Relaxed structures from a DFT study of MoOF4 adsorbed on Mo(110) precovered with 23.2 B per nm²

They can include metastable forms and reference structures, such as a clean host or a free molecule. Learned potentials proposed many of the starting structures, and made any amorphous part.

A slab (B26F4Mo65O), relaxed in rev-vdW-DF2 with the first 32 atoms held:
96
Lattice="10.9074 0 0 -3.6358 10.2836 0 0 0 27.5" pbc="T T F"
Mo 0 0 6
Mo 2.727 0 6
Mo 5.454 0 6
Mo 8.181 0 6
Mo -0.909 2.571 6
Mo 1.818 2.571 6
Mo 4.545 2.571 6
Mo 7.272 2.571 6
Mo -1.818 5.142 6
Mo 0.909 5.142 6
Mo 3.636 5.142 6
Mo 6.363 5.142 6
Mo -2.727 7.713 6
Mo 0 7.713 6
Mo 2.727 7.713 6
Mo 5.454 7.713 6
Mo 0.909 1.285 8.226
Mo 3.636 1.285 8.226
Mo 6.363 1.285 8.226
Mo 9.089 1.285 8.226
Mo 0 3.856 8.226
Mo 2.727 3.856 8.226
Mo 5.454 3.856 8.226
Mo 8.181 3.856 8.226
Mo -0.909 6.427 8.226
Mo 1.818 6.427 8.226
Mo 4.545 6.427 8.226
Mo 7.272 6.427 8.226
Mo -1.818 8.998 8.226
Mo 0.909 8.998 8.226
Mo 3.636 8.998 8.226
Mo 6.363 8.998 8.226
Mo 4.554 2.592 10.32
Mo 6.346 5.126 10.32
Mo -2.71 7.729 10.32
Mo -0.919 10.261 10.32
Mo 10.891 0.012 10.525
Mo 1.754 2.601 10.472
Mo 7.288 2.559 10.525
Mo -1.768 5.091 10.473
Mo 0.89 5.115 10.532
Mo 3.586 5.177 10.478
Mo 0.05 7.678 10.476
Mo 2.746 7.739 10.531
Mo 5.404 7.764 10.472
Mo 1.882 10.254 10.473
Mo 8.191 0.015 10.602
Mo 9.988 2.557 10.602
Mo 3.634 1.284 12.281
Mo 7.273 6.429 12.282
Mo 5.318 3.954 12.507
Mo -1.68 8.9 12.508
Mo 1.816 6.43 12.678
Mo 1.008 1.184 12.808
Mo 6.262 1.385 12.813
Mo 2.779 3.72 12.823
Mo 8.054 3.917 12.81
Mo -1.056 6.429 12.82
Mo 4.691 6.425 12.824
Mo 6.49 8.937 12.812
Mo 0.858 9.136 12.82
Mo -0.011 3.843 12.914
Mo 3.647 9.014 12.91
Mo 9.09 1.286 12.962
B 2.704 0.116 14.07
B 4.563 2.454 14.062
B 6.479 5.163 14.064
B 8.063 7.695 14.07
B 6.306 3.253 14.331
B 3.124 5.505 14.264
B 0.511 7.352 14.268
B -2.667 9.6 14.336
B 4.379 0.71 14.4
B 2.892 1.862 14.399
B 8.06 5.919 14.405
B 6.48 6.937 14.402
B 10.512 0.28 14.537
B 7.668 2.291 14.536
B 1.418 2.827 14.505
B 1.62 4.694 14.519
B -1.443 4.852 14.512
B 0.24 5.665 14.527
B 3.39 7.195 14.521
B 5.076 8.004 14.51
B 2.012 8.17 14.526
B 2.217 10.025 14.511
B 7.47 0.474 14.574
B -0.198 2.096 14.573
B 9.314 3.084 14.575
B 5.229 9.772 14.573
F 4.763 4.793 16.672
F 4.742 2.356 17.333
O 2.309 3.755 17.536
Mo 3.895 3.857 18.042
F 4.028 5.434 19.012
F 3.953 2.975 19.673

A slab (B26F4Mo65O), relaxed in rev-vdW-DF2 with the first 32 atoms held:
96
Lattice="10.9074 0 0 -3.6358 10.2836 0 0 0 27.5" pbc="T T F"
Mo 0 0 6
Mo 2.727 0 6
Mo 5.454 0 6
Mo 8.181 0 6
Mo -0.909 2.571 6
Mo 1.818 2.571 6
Mo 4.545 2.571 6
Mo 7.272 2.571 6
Mo -1.818 5.142 6
Mo 0.909 5.142 6
Mo 3.636 5.142 6
Mo 6.363 5.142 6
Mo -2.727 7.713 6
Mo 0 7.713 6
Mo 2.727 7.713 6
Mo 5.454 7.713 6
Mo 0.909 1.285 8.226
Mo 3.636 1.285 8.226
Mo 6.363 1.285 8.226
Mo 9.089 1.285 8.226
Mo 0 3.856 8.226
Mo 2.727 3.856 8.226
Mo 5.454 3.856 8.226
Mo 8.181 3.856 8.226
Mo -0.909 6.427 8.226
Mo 1.818 6.427 8.226
Mo 4.545 6.427 8.226
Mo 7.272 6.427 8.226
Mo -1.818 8.998 8.226
Mo 0.909 8.998 8.226
Mo 3.636 8.998 8.226
Mo 6.363 8.998 8.226
Mo 4.553 2.593 10.321
Mo 6.345 5.126 10.321
Mo -2.709 7.729 10.32
Mo -0.918 10.262 10.321
Mo 10.891 0.012 10.524
Mo 1.754 2.601 10.473
Mo 7.287 2.56 10.526
Mo -1.768 5.091 10.472
Mo 0.89 5.115 10.531
Mo 3.586 5.177 10.477
Mo 0.05 7.678 10.476
Mo 2.745 7.739 10.532
Mo 5.404 7.764 10.472
Mo 1.882 10.253 10.472
Mo 8.191 0.014 10.602
Mo 9.988 2.556 10.602
Mo 3.636 1.286 12.285
Mo 7.274 6.431 12.281
Mo 5.312 3.957 12.513
Mo -1.679 8.901 12.508
Mo 1.823 6.424 12.684
Mo 1.008 1.184 12.809
Mo 6.262 1.385 12.807
Mo 2.775 3.714 12.821
Mo 8.05 3.917 12.812
Mo -1.055 6.428 12.821
Mo 4.694 6.431 12.813
Mo 6.491 8.939 12.808
Mo 0.859 9.136 12.819
Mo -0.015 3.841 12.907
Mo 3.644 9.013 12.916
Mo 9.087 1.285 12.963
B 2.704 0.117 14.07
B 4.566 2.455 14.074
B 6.48 5.166 14.062
B 8.064 7.696 14.069
B 6.301 3.25 14.335
B 3.124 5.504 14.279
B 0.513 7.349 14.267
B -2.668 9.599 14.336
B 4.377 0.71 14.407
B 2.89 1.861 14.403
B 8.06 5.92 14.404
B 6.481 6.939 14.401
B 10.511 0.279 14.535
B 7.665 2.29 14.537
B 1.415 2.828 14.504
B 1.622 4.687 14.517
B -1.443 4.851 14.51
B 0.244 5.661 14.519
B 3.391 7.184 14.524
B 5.08 8.004 14.504
B 2.013 8.162 14.519
B 2.215 10.027 14.51
B 7.468 0.475 14.575
B -0.2 2.096 14.571
B 9.313 3.083 14.573
B 5.229 9.772 14.571
F 5.247 5.286 16.877
F 3.249 3.733 17.077
F 3.815 7.288 17.542
F 1.762 5.752 17.637
Mo 3.59 5.45 17.721
O 3.906 5.186 19.334

A slab (B26F4Mo65O), relaxed in rev-vdW-DF2 with the first 32 atoms held:
96
Lattice="10.9074 0 0 -3.6358 10.2836 0 0 0 27.5" pbc="T T F"
Mo 0 0 6
Mo 2.727 0 6
Mo 5.454 0 6
Mo 8.181 0 6
Mo -0.909 2.571 6
Mo 1.818 2.571 6
Mo 4.545 2.571 6
Mo 7.272 2.571 6
Mo -1.818 5.142 6
Mo 0.909 5.142 6
Mo 3.636 5.142 6
Mo 6.363 5.142 6
Mo -2.727 7.713 6
Mo 0 7.713 6
Mo 2.727 7.713 6
Mo 5.454 7.713 6
Mo 0.909 1.285 8.226
Mo 3.636 1.285 8.226
Mo 6.363 1.285 8.226
Mo 9.089 1.285 8.226
Mo 0 3.856 8.226
Mo 2.727 3.856 8.226
Mo 5.454 3.856 8.226
Mo 8.181 3.856 8.226
Mo -0.909 6.427 8.226
Mo 1.818 6.427 8.226
Mo 4.545 6.427 8.226
Mo 7.272 6.427 8.226
Mo -1.818 8.998 8.226
Mo 0.909 8.998 8.226
Mo 3.636 8.998 8.226
Mo 6.363 8.998 8.226
Mo 4.555 2.592 10.32
Mo 6.346 5.125 10.32
Mo -2.709 7.73 10.319
Mo -0.919 10.261 10.319
Mo 10.89 0.013 10.526
Mo 1.753 2.602 10.472
Mo 7.289 2.559 10.525
Mo -1.767 5.093 10.471
Mo 0.89 5.115 10.532
Mo 3.586 5.177 10.478
Mo 0.05 7.677 10.478
Mo 2.746 7.739 10.532
Mo 5.403 7.763 10.472
Mo 1.881 10.253 10.472
Mo 8.191 0.015 10.603
Mo 9.988 2.557 10.603
Mo 3.633 1.284 12.28
Mo 7.272 6.431 12.279
Mo 5.316 3.954 12.506
Mo -1.681 8.902 12.508
Mo 1.819 6.427 12.681
Mo 1.008 1.186 12.812
Mo 6.261 1.385 12.812
Mo 2.779 3.719 12.825
Mo 8.053 3.92 12.812
Mo -1.055 6.43 12.822
Mo 4.691 6.424 12.825
Mo 6.49 8.938 12.812
Mo 0.858 9.135 12.822
Mo -0.008 3.842 12.908
Mo 3.647 9.011 12.908
Mo 9.09 1.285 12.967
B 2.705 0.117 14.07
B 4.563 2.455 14.062
B 6.478 5.163 14.062
B 8.064 7.694 14.07
B 6.304 3.256 14.334
B 3.125 5.503 14.27
B 0.512 7.351 14.266
B -2.668 9.599 14.338
B 4.38 0.711 14.396
B 2.893 1.862 14.402
B 8.061 5.918 14.396
B 6.481 6.936 14.402
B 10.513 0.279 14.539
B 7.663 2.294 14.54
B 1.418 2.83 14.511
B 1.622 4.688 14.526
B -1.44 4.849 14.505
B 0.243 5.662 14.525
B 3.393 7.192 14.526
B 5.076 8.003 14.511
B 2.014 8.167 14.525
B 2.22 10.025 14.505
B 7.47 0.473 14.569
B -0.197 2.097 14.575
B 9.315 3.083 14.569
B 5.229 9.771 14.575
F 5.08 4.123 16.906
F 5.49 1.628 17.247
F 7.568 4.574 17.246
F 7.982 2.077 17.661
Mo 6.465 3.147 17.7
O 6.181 3.348 19.329

A slab (B26F4Mo65O), relaxed in rev-vdW-DF2 with the first 32 atoms held:
96
Lattice="10.9074 0 0 -3.6358 10.2836 0 0 0 27.5" pbc="T T F"
Mo 0 0 6
Mo 2.727 0 6
Mo 5.454 0 6
Mo 8.181 0 6
Mo -0.909 2.571 6
Mo 1.818 2.571 6
Mo 4.545 2.571 6
Mo 7.272 2.571 6
Mo -1.818 5.142 6
Mo 0.909 5.142 6
Mo 3.636 5.142 6
Mo 6.363 5.142 6
Mo -2.727 7.713 6
Mo 0 7.713 6
Mo 2.727 7.713 6
Mo 5.454 7.713 6
Mo 0.909 1.285 8.226
Mo 3.636 1.285 8.226
Mo 6.363 1.285 8.226
Mo 9.089 1.285 8.226
Mo 0 3.856 8.226
Mo 2.727 3.856 8.226
Mo 5.454 3.856 8.226
Mo 8.181 3.856 8.226
Mo -0.909 6.427 8.226
Mo 1.818 6.427 8.226
Mo 4.545 6.427 8.226
Mo 7.272 6.427 8.226
Mo -1.818 8.998 8.226
Mo 0.909 8.998 8.226
Mo 3.636 8.998 8.226
Mo 6.363 8.998 8.226
Mo 4.554 2.593 10.32
Mo 6.345 5.126 10.321
Mo -2.709 7.728 10.321
Mo -0.918 10.262 10.321
Mo 10.892 0.011 10.525
Mo 1.753 2.601 10.472
Mo 7.288 2.559 10.524
Mo -1.769 5.091 10.473
Mo 0.89 5.115 10.531
Mo 3.586 5.177 10.476
Mo 0.05 7.677 10.477
Mo 2.746 7.739 10.532
Mo 5.403 7.763 10.472
Mo 1.882 10.253 10.472
Mo 8.191 0.014 10.602
Mo 9.988 2.556 10.602
Mo 3.638 1.289 12.281
Mo 7.272 6.428 12.285
Mo 5.316 3.955 12.508
Mo -1.676 8.899 12.513
Mo 1.813 6.431 12.684
Mo 1.01 1.183 12.812
Mo 6.264 1.387 12.808
Mo 2.777 3.719 12.821
Mo 8.052 3.916 12.809
Mo -1.059 6.425 12.821
Mo 4.691 6.426 12.819
Mo 6.49 8.936 12.807
Mo 0.863 9.14 12.813
Mo -0.01 3.837 12.908
Mo 3.647 9.011 12.917
Mo 9.09 1.283 12.963
B 2.711 0.119 14.062
B 4.568 2.456 14.069
B 6.48 5.16 14.07
B 8.064 7.694 14.074
B 6.303 3.255 14.336
B 3.122 5.504 14.267
B 0.512 7.351 14.279
B -2.672 9.595 14.335
B 4.382 0.711 14.401
B 2.895 1.859 14.404
B 8.063 5.916 14.403
B 6.482 6.935 14.407
B 10.511 0.278 14.537
B 7.667 2.29 14.535
B 1.419 2.827 14.51
B 1.62 4.688 14.52
B -1.442 4.848 14.504
B 0.243 5.662 14.517
B 3.388 7.189 14.519
B 5.08 8.002 14.51
B 2.007 8.163 14.523
B 2.217 10.029 14.504
B 7.47 0.475 14.571
B -0.197 2.095 14.573
B 9.314 3.081 14.571
B 5.23 9.77 14.575
F -0.422 9.268 16.873
F -1.192 6.859 17.082
F 1.952 8.615 17.536
F 1.217 6.159 17.637
Mo 0.304 7.771 17.72
O -0.048 7.981 19.334

A slab (B26F4Mo65O), relaxed in rev-vdW-DF2 with the first 32 atoms held:
96
Lattice="10.9074 0 0 -3.6358 10.2836 0 0 0 27.5" pbc="T T F"
Mo 0 0 6
Mo 2.727 0 6
Mo 5.454 0 6
Mo 8.181 0 6
Mo -0.909 2.571 6
Mo 1.818 2.571 6
Mo 4.545 2.571 6
Mo 7.272 2.571 6
Mo -1.818 5.142 6
Mo 0.909 5.142 6
Mo 3.636 5.142 6
Mo 6.363 5.142 6
Mo -2.727 7.713 6
Mo 0 7.713 6
Mo 2.727 7.713 6
Mo 5.454 7.713 6
Mo 0.909 1.285 8.226
Mo 3.636 1.285 8.226
Mo 6.363 1.285 8.226
Mo 9.089 1.285 8.226
Mo 0 3.856 8.226
Mo 2.727 3.856 8.226
Mo 5.454 3.856 8.226
Mo 8.181 3.856 8.226
Mo -0.909 6.427 8.226
Mo 1.818 6.427 8.226
Mo 4.545 6.427 8.226
Mo 7.272 6.427 8.226
Mo -1.818 8.998 8.226
Mo 0.909 8.998 8.226
Mo 3.636 8.998 8.226
Mo 6.363 8.998 8.226
Mo 4.554 2.592 10.32
Mo 6.346 5.126 10.32
Mo -2.71 7.729 10.32
Mo -0.919 10.261 10.32
Mo 10.891 0.012 10.525
Mo 1.754 2.601 10.472
Mo 7.288 2.559 10.525
Mo -1.768 5.091 10.473
Mo 0.89 5.115 10.532
Mo 3.586 5.177 10.478
Mo 0.05 7.678 10.476
Mo 2.746 7.739 10.531
Mo 5.404 7.764 10.472
Mo 1.882 10.254 10.473
Mo 8.191 0.015 10.602
Mo 9.988 2.557 10.602
Mo 3.634 1.283 12.281
Mo 7.273 6.429 12.282
Mo 5.318 3.954 12.508
Mo -1.68 8.9 12.508
Mo 1.816 6.43 12.678
Mo 1.008 1.184 12.809
Mo 6.262 1.385 12.813
Mo 2.778 3.72 12.823
Mo 8.054 3.917 12.81
Mo -1.056 6.429 12.82
Mo 4.691 6.425 12.824
Mo 6.49 8.937 12.812
Mo 0.858 9.136 12.82
Mo -0.011 3.843 12.914
Mo 3.647 9.013 12.91
Mo 9.09 1.286 12.962
B 2.704 0.116 14.07
B 4.563 2.454 14.062
B 6.479 5.163 14.064
B 8.063 7.695 14.07
B 6.306 3.253 14.331
B 3.124 5.505 14.264
B 0.511 7.351 14.269
B -2.667 9.6 14.336
B 4.379 0.709 14.4
B 2.892 1.861 14.399
B 8.06 5.919 14.405
B 6.48 6.937 14.402
B 10.512 0.28 14.537
B 7.668 2.291 14.536
B 1.418 2.827 14.505
B 1.621 4.694 14.519
B -1.443 4.852 14.512
B 0.24 5.665 14.527
B 3.39 7.195 14.522
B 5.076 8.003 14.51
B 2.013 8.17 14.526
B 2.217 10.025 14.511
B 7.47 0.474 14.574
B -0.198 2.095 14.573
B 9.314 3.083 14.575
B 5.229 9.772 14.574
F 4.789 4.802 16.683
F 4.774 2.358 17.32
O 2.338 3.75 17.54
Mo 3.925 3.85 18.044
F 4.055 5.417 19.031
F 3.987 2.951 19.666
